Relaxed point defects in TiSiO4 (F-43m)

Each is one defect in a periodic cell, named by the atoms that it adds and removes. Nearby atoms may have rearranged, and its site needn't be the most stable one. Unless it was free, the lattice is the bulk crystal's, which may come from another functional.

N in place of one O atom (NO31Si8Ti8, charge +1, atomic moments summing to 1.4 μB), loosely relaxed in r2SCAN:
48
Lattice="-7.8897 0 7.8897 0 7.8897 7.8897 -7.8897 7.8897 0" pbc="T T T"
Ti -3.946 3.942 0.011
Ti -3.947 0.011 3.944
Ti -7.879 3.941 3.944
Ti -0.035 3.97 3.97
Ti -3.924 7.856 3.967
O -6.848 4.981 4.984
O -4.978 6.841 4.987
O -10.796 8.932 4.982
O -8.943 10.807 4.989
Si -5.928 5.919 5.919
Si -9.863 9.854 5.92
O -4.978 4.99 6.846
O -6.851 6.854 6.849
O -10.798 10.801 6.843
O -8.927 8.937 6.854
Ti -0.129 7.762 7.766
Ti -3.926 3.966 7.859
Ti -7.889 7.893 7.891
O -10.795 4.981 8.932
O -8.93 6.853 8.928
N -14.74 8.936 8.939
O -6.851 8.928 8.929
O -12.871 10.803 8.915
O -4.984 10.796 8.93
O -10.795 12.872 8.923
O -8.948 14.724 8.944
Si -9.861 5.919 9.852
Si -5.919 9.86 9.861
Si -9.887 13.781 9.896
Si -13.714 9.957 9.962
O -8.934 4.991 10.802
O -10.793 6.842 10.801
O -12.872 8.903 10.799
O -4.982 8.931 10.796
O -14.757 10.803 10.811
O -6.848 10.796 10.796
O -8.928 12.867 10.799
O -10.802 14.736 10.802
O -10.79 8.913 12.879
O -8.929 10.795 12.868
O -14.752 12.88 12.881
O -12.87 14.74 12.869
Si -9.886 9.891 13.784
Si -13.775 13.785 13.786
O -8.942 8.943 14.728
O -10.802 10.797 14.739
O -12.869 12.869 14.742
O -14.722 14.73 14.73

N in place of one O atom (NO31Si8Ti8, atomic moments summing to 0.6 μB), loosely relaxed in r2SCAN:
48
Lattice="-7.8897 0 7.8897 0 7.8897 7.8897 -7.8897 7.8897 0" pbc="T T T"
O -6.853 5.033 4.931
O -10.744 8.93 4.931
O -4.946 6.856 5.015
O -8.917 10.833 5.013
Si -5.916 5.917 5.91
Si -9.856 9.864 5.91
O -5.022 4.941 6.841
O -6.844 6.852 6.849
O -8.922 8.932 6.844
O -10.823 10.764 6.845
Ti -4.057 3.828 7.885
Ti -11.827 3.961 7.899
Ti -7.886 7.891 7.885
Ti -7.984 15.691 7.918
O -9.171 14.507 8.632
O -13.043 10.601 8.786
O -8.926 6.849 8.922
O -6.848 8.933 8.925
O -4.982 10.796 8.918
O -10.79 4.975 8.968
O -11.003 12.67 9.089
N -14.954 8.681 9.327
Si -9.965 13.703 9.789
Si -9.849 5.926 9.875
Si -5.912 9.865 9.858
Si -13.835 9.816 9.966
O -8.924 12.87 10.714
O -10.792 14.739 10.724
O -8.903 5.01 10.815
O -10.771 6.869 10.811
O -4.972 8.933 10.788
O -6.844 10.801 10.792
O -14.675 10.882 10.849
O -12.765 9.013 10.881
Ti -7.893 11.863 11.8
Ti -11.802 15.776 11.801
Ti -11.769 7.898 11.897
Ti -15.764 11.889 11.887
O -8.917 10.826 12.864
O -12.84 14.752 12.864
O -10.689 8.865 12.969
O -14.781 12.96 12.954
Si -9.807 9.899 13.848
Si -13.777 13.868 13.843
O -10.789 10.837 14.725
O -12.852 12.909 14.758
O -14.636 14.84 14.816
O -8.847 9.068 14.855

N in place of one O atom (NO79Si20Ti20, charge -1), relaxed in r2SCAN:
120
Lattice="-3.9448 7.8897 11.8345 11.8345 7.8897 3.9448 -11.8345 7.8897 -3.9448" pbc="T T T"
N -10.937 8.785 -2.741
Si -5.928 5.956 -1.97
Si -9.927 9.806 -1.947
O -6.885 6.893 -1.073
O -5.008 5.041 -1.004
O -4.97 12.89 -0.998
O -8.864 9.048 -0.941
Ti -3.951 3.97 -0.011
Ti -7.935 7.883 0.022
Ti 0.016 7.893 0.041
Ti -3.995 11.782 0.039
Ti -0.03 15.759 0.033
O -1.212 14.569 0.849
O -5.095 10.66 0.927
O 2.854 2.843 1.018
O -2.876 4.987 1.02
O -1.024 6.866 1.091
O 1.074 8.933 1.061
O -12.825 10.765 1.067
O 2.911 10.83 1.075
O -6.907 8.77 1.22
O -3.069 12.729 1.244
Si -1.964 5.903 1.991
Si 5.902 5.888 1.997
Si -5.947 9.802 2.002
Si 1.984 9.884 2.001
Si -2.023 13.764 1.95
O -1.047 4.968 2.93
O -2.92 6.828 2.916
O 5.013 6.884 2.912
O 2.921 8.955 2.939
O -6.832 10.802 2.92
O 1.027 10.794 2.931
O -8.922 12.867 2.926
O -1.046 12.885 2.911
O -2.892 14.755 2.906
O 1.128 2.995 2.968
O -4.939 8.971 2.959
Ti -3.918 15.795 3.938
Ti 0.027 3.954 3.975
Ti -3.932 7.876 3.975
Ti 3.969 7.902 3.96
Ti -7.878 11.833 3.965
Ti -0.042 11.829 3.953
O 2.789 14.7 4.909
O 1.009 5.043 5.038
O -4.978 6.839 5.007
O 2.954 6.835 4.994
O 5.013 8.934 4.999
O -8.919 10.795 5.01
O -1.104 10.783 4.965
O 6.84 10.838 4.993
O -6.846 12.887 5
O -4.994 14.767 4.957
O -2.885 16.811 5.007
O -2.894 8.868 5.054
O 0.967 12.813 5.07
Si 1.996 5.938 5.943
Si 5.933 9.884 5.927
Si -13.785 13.821 5.923
Si -5.904 13.836 5.913
Si 1.93 13.789 5.922
Si -1.948 17.745 5.935
Si -1.979 9.852 5.953
O -4.944 12.92 6.835
O 2.92 12.895 6.84
O -14.683 14.755 6.833
O 1.127 6.924 6.883
O -1.001 8.966 6.885
O 6.885 8.974 6.859
O -2.921 10.781 6.881
O 4.971 10.791 6.859
O 1.026 14.723 6.886
O -6.83 14.771 6.856
O -1.046 16.803 6.894
O -8.885 16.861 6.88
O -2.887 18.687 6.856
Ti 0.034 7.91 7.922
Ti -3.976 11.834 7.9
Ti 3.938 11.845 7.89
Ti -7.862 15.805 7.915
Ti -0.012 15.76 7.927
Ti -3.92 19.722 7.908
O -5.11 10.814 8.838
O -0.982 6.808 8.898
O 2.898 10.823 8.947
O -10.767 12.893 8.911
O 4.994 12.875 8.919
O -8.91 14.764 8.94
O 1.046 16.811 8.942
O -2.868 20.765 8.909
O 1.051 8.942 8.993
O -2.94 12.843 8.984
O -1.064 14.718 8.956
O -6.827 16.838 8.968
O -4.939 18.681 8.972
Si -5.942 9.858 9.863
Si 1.984 9.891 9.906
Si -1.99 13.78 9.899
Si 5.923 13.789 9.878
Si 1.983 17.737 9.88
Si -5.891 17.768 9.905
O -6.915 10.822 10.743
O -4.962 9.012 10.777
O 1.065 10.819 10.847
O 6.844 12.838 10.802
O -1.046 12.866 10.833
O -2.914 14.73 10.829
O 4.991 14.716 10.814
O -4.974 16.819 10.84
O 2.921 16.791 10.793
O -6.815 18.711 10.837
O 1.053 18.652 10.832
O -1.002 20.73 10.757
Ti 0.013 19.73 11.84
Ti -0.041 11.796 11.892
Ti 3.932 15.741 11.854
O 2.861 14.663 12.825
O 4.933 16.775 12.918
O 0.976 12.814 12.989

Rh in place of one Si atom (O32RhSi7Ti8, charge -1, atomic moments summing to 1.9 μB), loosely relaxed in r2SCAN:
48
Lattice="-7.8897 0 7.8897 0 7.8897 7.8897 -7.8897 7.8897 0" pbc="T T T"
Ti -7.945 4.024 3.924
Ti -7.749 11.73 4.141
O -4.906 7.001 4.578
O -6.85 5.204 4.752
O -9.062 10.739 4.893
O -10.868 8.825 5.144
Si -5.749 6.068 5.601
Si -9.843 9.803 5.944
O -4.766 5.075 6.42
O -6.558 7.004 6.669
O -8.806 8.881 6.794
O -10.628 10.793 6.943
Ti -4.065 3.903 7.66
Ti -7.654 7.908 7.785
Ti -0.374 7.853 7.999
Ti -11.698 4.019 8.079
O -13.189 10.596 8.069
O -8.566 6.752 8.831
O -6.678 9.015 8.842
O -9.396 14.626 8.929
O -15.589 9.171 9.029
O -10.567 5.03 9.063
O -11.252 12.714 9.1
O -4.803 10.858 9.175
Rh -13.889 9.828 9.716
Si -9.468 5.904 9.898
Si -5.884 9.915 9.936
Si -10.231 13.668 9.929
O -12.218 9.036 10.317
O -8.49 4.907 10.726
O -6.94 10.846 10.745
O -9.187 12.765 10.807
O -10.241 6.927 10.888
O -5.109 8.943 10.981
O -11.088 14.588 10.974
O -14.522 10.497 11.431
Ti -11.543 8.029 11.593
Ti -12.004 15.733 12.028
O -10.864 9.281 12.718
O -8.785 10.895 13.053
O -13.086 14.792 13.123
O -14.811 12.792 13.29
Si -9.881 9.949 13.804
Si -13.903 13.82 14.148
O -9.163 8.727 14.577
O -10.734 10.874 14.839
O -12.814 12.979 15.031
O -14.811 14.728 15.139

Rh in place of one Si atom (O32RhSi7Ti8, charge +1), loosely relaxed in r2SCAN:
48
Lattice="-7.8897 0 7.8897 0 7.8897 7.8897 -7.8897 7.8897 0" pbc="T T T"
Ti -4.007 7.479 3.929
Ti -3.866 0.237 4.006
O -10.692 9.237 4.957
O -8.677 10.954 5.023
O -4.944 6.451 5.065
O -7.032 4.803 5.204
Si -9.698 10.065 5.921
Si -6.026 5.74 6.054
O -10.568 11.12 6.809
O -6.857 6.868 6.86
O -8.873 9.063 6.883
O -5.194 4.804 7.108
Ti -0.174 7.976 7.834
Ti -7.884 7.936 7.906
Ti -11.717 11.882 7.938
O -10.62 4.828 8.794
O -15.166 9.371 8.828
O -8.97 6.905 8.922
O -12.298 10.385 8.93
O -5.046 10.898 8.897
O -6.821 8.928 8.965
O -8.939 14.779 8.951
O -10.899 13.018 9.052
Si -9.753 5.776 9.777
Rh -13.711 9.748 9.868
Si -5.93 9.942 9.865
Si -9.881 13.913 9.958
O -8.661 4.87 10.591
O -13.177 8.161 10.625
O -4.941 9.083 10.82
O -6.9 10.857 10.787
O -10.735 6.494 10.862
O -8.962 12.942 10.861
O -10.734 14.914 10.893
O -14.218 10.854 11.222
Ti -8.003 11.783 11.864
Ti -15.557 12 11.879
O -11.04 8.785 12.705
O -9.141 10.639 12.688
O -14.686 13.227 12.849
O -12.762 15.036 13.035
Si -10.103 9.752 13.635
Si -13.73 14.057 13.875
O -11.04 10.706 14.542
O -9.19 8.807 14.602
O -12.857 13.032 14.767
O -14.687 14.956 14.844
Ti -11.86 11.84 15.695

Rh in place of one Si atom (O32RhSi7Ti8, charge +3), loosely relaxed in r2SCAN:
48
Lattice="-7.8897 0 7.8897 0 7.8897 7.8897 -7.8897 7.8897 0" pbc="T T T"
O -6.881 10.225 3.39
Ti -3.907 7.64 3.781
Ti -11.808 8.021 4.059
Ti -7.877 11.693 4.245
O -4.976 6.779 4.916
O -6.847 4.906 5.01
O -10.944 9.061 5.256
O -8.828 10.675 5.326
Si -5.949 5.906 5.904
Si -9.907 9.83 6.218
O -6.882 6.907 6.758
O -5.001 5.039 6.916
O -10.687 10.96 7.099
O -9.133 8.8 7.185
Ti -3.96 11.762 7.85
Ti -3.802 4.242 7.966
Ti -7.904 7.752 7.994
O -7.06 1.676 8.49
O -10.648 4.677 8.937
O -5.028 10.695 8.85
O -10.738 13.298 8.907
O -8.841 15.116 8.899
O -8.725 6.51 9.031
O -6.845 8.783 9.031
O -12.535 10.919 9.23
Rh -13.794 9.838 9.843
Si -9.725 5.589 9.9
Si -5.945 9.831 9.878
Si -9.74 14.155 9.874
O -12.956 8.283 10.232
O -6.92 10.852 10.683
O -8.769 13.154 10.686
O -10.671 6.541 10.836
O -8.845 4.626 10.889
O -5.003 9.035 10.926
O -10.601 15.064 10.889
Ti -7.922 11.939 11.723
O -10.952 8.988 12.489
O -9.142 10.925 12.612
O -12.796 14.676 12.839
O -14.685 12.819 12.994
Si -10.045 9.915 13.492
Si -13.744 13.85 13.85
O -9.074 8.926 14.362
O -11.01 10.745 14.487
O -14.714 14.903 14.647
O -12.868 13.006 14.913
Ti -7.98 8.081 15.487

Rh in place of one Si atom (O32RhSi7Ti8, charge -3, atomic moments summing to 1.8 μB), loosely relaxed in r2SCAN:
48
Lattice="-7.8897 0 7.8897 0 7.8897 7.8897 -7.8897 7.8897 0" pbc="T T T"
O -0.434 2.575 2.505
Ti -0.305 3.754 3.785
Ti -7.708 4.069 3.864
O -6.727 5.154 4.905
O -10.985 8.868 5.104
O -9.394 11.024 5.093
O -4.806 6.956 5.18
Si -5.898 6.089 5.966
Si -10.175 9.973 6.015
O -6.998 7.08 6.671
O -9.077 9.134 6.903
O -11.221 10.679 7.003
O -5.228 5.161 7.081
Ti -11.602 3.872 7.764
Ti -7.957 8.078 7.822
Ti -15.524 7.716 7.909
Ti -4.246 3.97 8.133
O -9.046 14.649 8.673
O -10.682 5.049 8.779
O -6.834 9.091 8.845
O -4.741 10.705 8.841
O -8.936 7.013 8.875
O -10.891 12.818 9.134
O -14.557 8.304 9.168
O -13.184 11.06 9.185
Si -9.881 6.047 9.809
Si -5.79 9.906 9.779
Si -9.838 13.822 9.796
O -10.944 6.963 10.588
O -4.999 8.868 10.737
Rh -14.267 9.913 10.658
O -6.605 10.969 10.694
O -8.786 12.96 10.718
O -8.951 5.253 10.833
O -10.626 14.842 10.81
O -12.449 9.315 11.378
Ti -11.848 15.707 11.812
Ti -11.58 7.997 11.999
O -14.662 12.51 12.731
O -12.881 14.508 12.663
O -8.675 10.848 12.785
O -10.192 8.688 13.029
Si -13.779 13.497 13.622
Si -9.4 9.823 13.848
O -12.67 12.643 14.51
O -10.452 10.732 14.716
O -14.61 14.423 14.653
O -8.295 9.158 14.797

Rh in place of one Si atom (O32RhSi7Ti8, atomic moments summing to 0.9 μB), loosely relaxed in r2SCAN:
48
Lattice="-7.8897 0 7.8897 0 7.8897 7.8897 -7.8897 7.8897 0" pbc="T T T"
O -7.652 8.921 1.439
Ti -7.924 4.012 3.92
Ti -11.986 7.867 4.135
Ti -7.77 11.798 4.088
O -4.883 6.967 4.607
O -6.825 5.172 4.771
O -9.016 10.771 4.89
O -10.853 8.872 5.122
Si -5.766 6.057 5.633
Si -9.836 9.844 5.931
O -4.798 5.082 6.499
O -6.587 7.026 6.648
O -8.81 8.94 6.804
O -10.661 10.832 6.914
Ti -4.032 3.951 7.712
Ti -7.673 7.93 7.776
Ti -11.742 4.016 8.043
Ti -0.38 7.806 8.023
O -13.162 10.671 8.314
O -8.611 6.77 8.801
O -6.681 8.997 8.846
O -9.415 14.603 8.884
O -10.597 5.028 9.015
O -4.815 10.849 9.148
O -11.215 12.721 9.124
Rh -13.867 9.682 9.739
Si -9.507 5.904 9.84
Si -5.881 9.904 9.926
Si -10.204 13.679 9.96
O -12.222 8.873 10.197
O -8.537 4.924 10.695
O -6.932 10.833 10.743
O -9.139 12.79 10.802
O -10.268 6.893 10.878
O -5.091 8.943 10.967
O -11.053 14.605 10.985
O -14.497 10.644 11.224
Ti -11.53 7.958 11.612
O -10.817 9.182 12.734
O -8.806 10.889 13.024
O -13.071 14.832 13.136
O -14.82 12.846 13.215
Si -9.882 9.958 13.808
Si -13.909 13.842 14.113
O -9.105 8.844 14.697
O -10.799 10.885 14.773
O -12.87 12.976 15.014
O -14.843 14.737 15.108

Rh in place of one Si atom (O32RhSi7Ti8, charge +2, atomic moments summing to 0.9 μB), loosely relaxed in r2SCAN:
48
Lattice="-7.8897 0 7.8897 0 7.8897 7.8897 -7.8897 7.8897 0" pbc="T T T"
O -6.883 10.246 3.386
Ti -3.905 7.634 3.799
Ti -3.922 0.132 4.044
Ti -7.879 11.708 4.228
O -4.978 6.764 4.921
O -6.863 4.899 5.017
O -10.931 9.063 5.24
O -8.836 10.7 5.321
Si -5.965 5.899 5.903
Si -9.903 9.834 6.208
O -6.875 6.907 6.768
O -5.014 5.024 6.917
O -10.705 10.947 7.097
O -9.115 8.816 7.172
Ti -3.967 11.75 7.852
Ti -3.818 4.229 7.969
Ti -7.887 7.767 8.003
O -7.031 1.653 8.481
O -10.645 4.682 8.927
O -5.016 10.696 8.851
O -10.747 13.285 8.903
O -8.849 15.1 8.893
O -8.734 6.533 9.026
O -6.84 8.787 9.038
O -12.532 10.967 9.297
Rh -13.787 9.84 9.847
Si -9.733 5.603 9.881
Si -5.941 9.845 9.877
Si -9.745 14.14 9.876
O -12.935 8.297 10.247
O -6.915 10.854 10.692
O -8.777 13.137 10.678
O -10.679 6.54 10.835
O -8.846 4.641 10.874
O -5 9.038 10.925
O -10.611 15.058 10.876
Ti -7.924 11.919 11.719
O -10.943 8.97 12.511
O -9.142 10.912 12.61
O -12.799 14.682 12.832
O -14.687 12.831 12.977
Si -10.04 9.919 13.504
Si -13.737 13.851 13.843
O -9.064 8.932 14.377
O -11.011 10.736 14.496
O -14.718 14.892 14.645
O -12.872 12.998 14.9
Ti -7.976 8.068 15.496

Rh in place of one Si atom (O32RhSi7Ti8, charge -2, atomic moments summing to 0.9 μB), loosely relaxed in r2SCAN:
48
Lattice="-7.8897 0 7.8897 0 7.8897 7.8897 -7.8897 7.8897 0" pbc="T T T"
Ti -3.901 3.942 0.041
Ti -7.677 7.649 0.262
Ti -4.075 7.963 4.134
O -8.968 10.882 4.613
O -5.138 6.562 4.663
O -10.733 8.895 4.704
O -6.925 4.703 5.179
Si -9.895 9.993 5.593
Si -6.002 5.89 5.833
O -10.933 10.887 6.439
O -7.011 6.945 6.575
O -8.938 9.154 6.627
O -4.933 5.349 6.902
Ti -4.081 3.929 7.683
Ti -7.974 8.031 7.656
O -5.432 2.997 8.212
O -9.104 7.07 8.682
O -6.862 8.99 8.739
O -10.915 5.171 8.929
O -8.753 14.219 8.929
O -5.003 10.86 9.008
O -10.825 12.494 9.007
O -14.569 8.439 9.314
Si -10.015 6.256 9.78
Si -5.923 9.782 9.802
Si -9.828 13.444 9.851
Rh -13.659 10.047 9.998
O -10.967 7.301 10.568
O -4.971 8.718 10.575
O -10.715 14.549 10.68
O -9.034 5.453 10.779
O -14.442 11.678 10.812
O -6.851 10.557 10.887
O -9.018 12.542 10.96
Ti -7.907 4.326 11.749
O -13.152 9.175 11.727
Ti -11.765 15.637 11.66
Ti -7.924 11.54 11.988
O -12.767 14.625 12.776
O -8.915 10.434 13.014
O -14.981 13.148 13.102
O -10.807 8.607 13.347
Si -13.713 13.814 13.835
Si -9.796 9.599 14.119
O -12.783 12.683 14.569
O -14.289 14.827 14.934
O -10.64 10.704 14.998
O -8.798 8.794 15.098

Sb in place of one Si atom (O32SbSi7Ti8, charge +1), loosely relaxed in r2SCAN:
48
Lattice="-7.8897 0 7.8897 0 7.8897 7.8897 -7.8897 7.8897 0" pbc="T T T"
Ti -3.959 3.919 0.039
O -7.283 8.819 1.626
O -5.044 7.042 4.6
O -6.851 5.094 4.684
O -10.692 8.879 4.902
O -8.766 10.71 4.983
Si -5.911 6.06 5.577
Si -9.809 9.826 5.87
O -4.846 5.171 6.438
O -6.816 6.948 6.58
O -10.787 10.853 6.676
O -8.985 8.925 6.929
Ti -4.04 4.026 7.554
Ti -7.83 7.834 7.793
Ti -8.119 15.745 8.136
O -5.409 2.967 8.283
O -8.753 6.657 8.816
O -6.766 8.816 8.862
O -11.102 12.738 8.917
O -9.244 14.605 8.934
O -10.691 4.856 8.958
O -4.952 10.74 8.982
Si -9.655 5.757 9.81
Si -5.918 9.776 9.858
Sb -13.719 9.941 9.852
Si -10.125 13.618 9.889
O -12.206 8.986 10.369
O -8.687 4.799 10.707
O -6.939 10.68 10.737
O -9.143 12.633 10.712
O -10.479 6.705 10.849
O -5.011 8.866 10.851
O -11.023 14.493 10.909
O -14.167 11.092 11.246
Ti -11.539 7.859 11.705
Ti -7.934 11.776 11.76
Ti -11.89 15.724 11.922
Ti -15.644 11.928 12.033
O -10.61 8.839 12.884
O -8.817 10.796 13.004
O -12.96 14.881 13.119
O -14.957 13.126 13.177
Si -9.83 9.878 13.869
Si -13.877 13.957 14.076
O -10.907 10.805 14.641
O -12.949 12.936 14.919
O -8.99 9.001 14.959
O -14.726 14.898 15.106

Sb in place of one Si atom (O32SbSi7Ti8, charge -1), loosely relaxed in r2SCAN:
48
Lattice="-7.8897 0 7.8897 0 7.8897 7.8897 -7.8897 7.8897 0" pbc="T T T"
Ti -3.782 7.47 3.816
Ti -3.917 0.136 3.973
O -10.712 9.081 4.944
O -6.922 4.818 5.004
O -4.831 6.454 4.951
O -8.905 11.002 5.187
Si -5.887 5.697 5.909
Si -9.813 9.942 6
O -6.756 6.802 6.738
O -8.857 8.9 6.816
O -5.138 4.713 6.961
O -10.806 10.681 7.052
Ti -7.788 7.83 7.806
Ti -11.97 11.632 8.094
O -7.566 1.498 8.767
O -10.654 4.897 8.84
O -4.97 10.842 8.843
O -9.181 14.787 8.752
O -8.795 6.763 8.856
O -6.736 8.871 8.852
O -10.972 12.823 9.059
O -12.943 10.575 9.162
Si -9.587 5.686 9.793
Si -5.899 9.9 9.783
Si -9.974 13.859 9.81
O -12.571 8.035 10.318
Sb -14.125 9.478 10.349
O -8.545 4.666 10.483
O -6.924 10.827 10.63
O -8.892 13.022 10.697
O -4.959 9.062 10.803
O -10.838 14.8 10.822
O -10.329 6.454 11.01
O -14.236 11.205 11.581
Ti -7.972 11.842 11.705
Ti -15.654 12.076 12.087
O -11.106 8.994 12.576
O -9.148 10.79 12.575
O -12.848 14.959 12.981
O -15.021 13.441 13.128
Si -10.109 9.858 13.506
Si -13.836 14.136 13.982
O -9.191 8.83 14.352
O -10.95 10.842 14.503
O -12.925 13.042 14.785
O -14.542 15.15 15.024
Ti -8.166 8.076 15.656
Ti -11.837 11.897 15.679

Sb in place of one Si atom (O80SbSi19Ti20, atomic moments summing to 0.8 μB), loosely relaxed in r2SCAN:
120
Lattice="-3.9448 7.8897 11.8345 11.8345 7.8897 3.9448 -11.8345 7.8897 -3.9448" pbc="T T T"
Sb -10.034 9.672 -1.773
O -4.682 4.657 -1.295
O -8.534 8.464 -1.305
O -5 12.903 -1.023
O -2.704 2.585 -0.798
O -6.488 6.48 -0.712
Ti -3.809 3.768 0.004
Ti -7.678 7.616 0.046
Ti -3.989 11.83 0.018
O 0.584 1.278 0.711
O 1.023 8.962 0.928
O -1.132 14.672 0.917
O 2.915 2.825 1.018
O -2.841 4.92 0.999
O -5.06 10.757 0.989
O -1.019 6.841 1.06
O -6.87 8.846 1.09
O -12.844 10.775 1.07
O 2.883 10.835 1.066
O -3.001 12.827 1.152
Si 1.918 9.864 1.932
Si -1.992 5.911 1.96
Si -5.967 9.851 1.979
Si -2.01 13.813 1.969
Si 5.869 5.98 2.051
O -3.013 6.841 2.804
O 2.82 8.891 2.86
O -6.916 10.807 2.875
O 0.95 10.763 2.871
O -8.981 12.88 2.921
O -1.024 12.943 2.913
O -2.884 14.816 2.896
O -1.1 5.034 2.989
O 5.068 6.978 3.044
O -5.008 8.991 2.96
O 1.304 3.351 3.257
Ti -3.976 7.874 3.924
Ti -0.038 11.831 3.938
Ti -4.006 15.798 3.912
Ti 3.875 7.951 3.98
Ti -7.936 11.837 3.952
Ti -0.042 4.156 4.158
O -3.049 16.971 4.894
O -5.015 6.839 4.977
O 2.852 6.863 4.998
O -2.869 8.841 4.964
O 4.786 9.105 5.021
O -8.978 10.78 4.982
O -1.136 10.831 4.96
O 6.84 10.782 4.994
O 1.037 12.801 5.016
O -6.892 12.88 4.995
O 2.951 14.608 4.991
O -4.982 14.719 4.984
O 0.72 5.308 5.327
Si -1.991 9.828 5.9
Si 5.851 9.91 5.934
Si 1.964 13.75 5.945
Si -13.716 13.784 5.942
Si -5.924 13.792 5.923
Si -2.031 17.751 5.882
Si 1.94 6.071 6.076
O -1.194 16.657 6.732
O 6.717 8.848 6.795
O -0.987 8.941 6.808
O -4.99 12.827 6.83
O 1.033 14.76 6.804
O -2.973 10.688 6.858
O 5.05 10.898 6.933
O -6.825 14.737 6.883
O -9.041 16.703 6.875
O -2.871 18.693 6.895
O 2.84 12.84 6.958
O -14.589 14.676 6.976
O 1.318 7.124 7.137
Ti -0.085 15.748 7.821
Ti -3.986 11.768 7.89
Ti -7.907 15.757 7.911
Ti -3.915 19.732 7.935
Ti 0.012 8.025 7.997
Ti 3.936 11.842 7.989
O 0.85 16.941 8.804
O -1.019 6.866 8.922
O -5.064 10.757 8.93
O -2.92 12.795 8.92
O -1.046 14.667 8.899
O -6.915 16.91 8.88
O 2.955 10.713 8.995
O -10.737 12.836 8.971
O -8.855 14.696 9.018
O -4.965 18.693 8.968
O -2.876 20.768 8.984
O 0.794 9.185 9.129
O 4.914 12.907 9.064
Si -5.991 9.722 9.759
Si -1.987 13.746 9.846
Si 1.894 17.692 9.788
Si -9.67 13.615 9.909
Si 5.93 13.824 9.927
Si -5.95 17.766 9.859
Si 1.951 9.922 9.991
O -5.094 8.478 10.293
O 2.789 16.577 10.547
O -0.884 20.718 10.729
O -1.053 12.832 10.801
O 6.901 12.879 10.814
O -2.934 14.702 10.75
O -5.066 16.75 10.758
O -6.846 18.714 10.819
O 5.074 14.776 10.918
O 1.086 18.565 10.888
O 1.251 10.971 11.004
Ti -3.969 15.754 11.789
Ti 3.835 15.768 11.769
Ti -0.012 11.873 11.931
Ti 0.061 19.684 11.864
O 4.668 17.038 12.747
O 2.827 14.733 12.854
O 0.847 12.985 13.063
Ti 7.751 15.676 15.567

Al in place of one Ti atom (AlO32Si8Ti7, charge +1, atomic moments summing to 1.7 μB), loosely relaxed in r2SCAN:
48
Lattice="-7.8897 0 7.8897 0 7.8897 7.8897 -7.8897 7.8897 0" pbc="T T T"
Ti -3.942 0.003 3.944
Ti -7.89 3.953 3.942
O -6.851 4.98 4.984
O -4.985 6.851 4.983
O -10.798 8.932 4.98
O -8.933 10.799 4.98
Si -5.916 5.916 5.916
Si -9.86 9.862 5.92
O -10.802 10.797 6.847
O -4.983 4.981 6.85
O -6.852 6.847 6.851
O -8.929 8.93 6.851
Al -7.889 0.012 7.878
Ti -11.826 3.944 7.893
Ti -3.95 3.949 7.888
Ti -7.89 7.89 7.89
O -10.793 4.978 8.933
O -8.929 6.847 8.928
O -14.778 8.903 8.891
O -6.849 8.93 8.929
O -12.904 10.771 8.903
O -4.975 10.793 8.935
O -10.777 12.896 8.911
O -8.899 14.781 8.881
Si -13.844 9.811 9.825
Si -9.816 13.847 9.813
Si -9.861 5.917 9.867
Si -5.918 9.86 9.862
O -8.924 4.985 10.801
O -10.795 6.852 10.797
O -12.889 8.913 10.776
O -4.984 8.928 10.803
O -14.764 10.771 10.768
O -6.846 10.797 10.8
O -8.903 12.902 10.768
O -10.767 14.764 10.767
Ti -7.888 3.949 11.833
Ti -11.839 7.899 11.83
O -10.795 8.931 12.877
O -8.915 10.779 12.888
O -14.752 12.892 12.895
O -12.89 14.756 12.899
Si -9.827 9.814 13.832
Si -13.842 13.839 13.852
O -8.889 8.891 14.744
O -10.759 10.766 14.77
O -12.883 12.889 14.757
O -14.763 14.775 14.777
